Relaxed structures: Fm-3m VH2(111) on R-3m NiCl2(0001)

4 cells of VH2(111) on 3 of NiCl2(0001), with [1-10] along [01-10]; the film is strained by +0.9% and +0.9% in the plane and −0.5% along its normal. The learned potential PET-MAD placed the film on the substrate, for up to three pairs of terminations. DFT then relaxed up to 6 Å on each side of the interface, with the rest of the substrate held and the rest of the film rigid, and the same atoms of each slab alone.

The interface (24 Cl, 32 H, 12 Ni and 16 V atoms), relaxed in r2SCAN+rVV10:
84
Lattice="0 5.9685 0 -5.1689 -2.9843 0 0 0 44.8" pbc="T T F"
Cl -1.723 -0.995 6.815
Cl -3.446 1.99 6.815
Cl 0 1.989 6.815
Ni -3.446 0 8.134
Ni 0 0 8.134
Ni -1.723 2.984 8.134
Cl -3.446 -1.99 9.453
Cl -1.723 0.995 9.453
Cl 0 3.979 9.453
Cl -3.446 0 12.514
Cl 0 0 12.514
Cl -1.723 2.984 12.514
Ni -3.446 -1.99 13.833
Ni -1.723 0.995 13.833
Ni 0 3.979 13.833
Cl -1.723 -0.995 15.152
Cl -3.446 1.99 15.152
Cl 0 1.99 15.152
Cl -3.446 -1.99 18.212
Cl -1.723 0.995 18.212
Cl 0 3.979 18.212
Ni -1.723 -0.995 19.531
Ni -3.446 1.99 19.531
Ni 0 1.99 19.531
Cl -3.446 0 20.85
Cl 0 0 20.85
Cl -1.723 2.984 20.85
Cl -3.46 1.952 23.91
Cl -0.004 1.958 23.91
Cl -1.731 4.948 23.909
Ni -3.454 -0.03 25.228
Ni -1.732 2.951 25.215
Ni -0.01 5.937 25.226
Cl -3.446 3.939 26.549
Cl -1.729 0.972 26.564
Cl -0.024 3.945 26.563
H -4.26 -1.501 29.348
H -4.23 1.526 29.336
H -1.714 2.985 29.318
H -1.686 0.001 29.414
V -3.434 0.007 30.217
V -0.81 1.521 30.208
V -3.401 2.992 30.202
V -0.801 4.455 30.186
H -5.13 0.005 30.812
H -2.545 1.511 30.918
H -5.116 2.982 30.895
H -2.537 4.47 30.897
H -3.385 -0.001 32.11
H -0.824 1.478 32.099
H -0.822 4.486 32.077
H -3.4 2.982 32.177
V -5.125 0.001 32.736
V -2.537 1.489 32.788
V -5.13 2.979 32.755
V -2.532 4.477 32.763
H -4.268 -1.487 33.376
H -1.675 -0.006 33.378
H -4.273 1.497 33.376
H -1.678 2.991 33.376
H -5.136 0.01 34.621
H -2.551 1.503 34.621
H -5.136 2.995 34.621
H -2.551 4.487 34.621
V -4.275 -1.48 35.198
V -1.69 0.012 35.198
V -4.275 1.504 35.198
V -1.69 2.996 35.198
H -3.412 0.012 35.793
H -0.827 1.504 35.793
H -3.412 2.996 35.793
H -0.827 4.488 35.793
H -4.271 -1.489 37.025
H -1.686 0.003 37.025
H -4.271 1.496 37.025
H -1.686 2.988 37.025
V -3.408 0.003 37.533
V -0.824 1.495 37.533
V -3.408 2.987 37.533
V -0.824 4.479 37.533
H -5.13 0.004 38.288
H -2.546 1.496 38.288
H -5.13 2.989 38.288
H -2.546 4.481 38.288

The strained slab of Fm-3m VH2(111) alone (32 H and 16 V atoms), relaxed in r2SCAN+rVV10:
48
Lattice="0 5.9685 0 -5.1689 -2.9843 0 0 0 21.6" pbc="T T F"
H -4.297 -1.483 6.476
H -1.713 0.009 6.476
H -4.297 1.501 6.476
H -1.713 2.994 6.476
V -3.436 0.009 7.281
V -0.851 1.501 7.28
V -3.436 2.993 7.281
V -0.851 4.486 7.281
H -5.159 -2.975 7.782
H -2.574 -1.482 7.782
H -5.159 0.01 7.782
H -2.574 1.502 7.782
H -3.435 0.013 9.024
H -0.85 1.505 9.024
H -3.435 2.997 9.024
H -0.85 4.489 9.024
V -5.157 -2.971 9.604
V -2.573 -1.479 9.604
V -5.157 0.014 9.604
V -2.573 1.506 9.604
H -4.296 -1.479 10.184
H -1.712 0.013 10.184
H -4.296 1.505 10.184
H -1.712 2.998 10.184
H -5.16 -2.975 11.416
H -2.575 -1.483 11.416
H -5.16 0.009 11.416
H -2.575 1.501 11.416
V -4.299 -1.482 11.992
V -1.714 0.01 11.992
V -4.299 1.503 11.992
V -1.714 2.995 11.992
H -3.435 0.01 12.588
H -0.851 1.503 12.588
H -3.435 2.995 12.588
H -0.851 4.487 12.588
H -4.295 -1.49 13.82
H -1.71 0.002 13.82
H -4.295 1.494 13.82
H -1.71 2.986 13.82
V -3.432 0.001 14.328
V -0.848 1.493 14.328
V -3.432 2.986 14.328
V -0.848 4.478 14.328
H -5.154 0.003 15.083
H -2.57 1.495 15.083
H -5.154 2.987 15.083
H -2.57 4.479 15.083
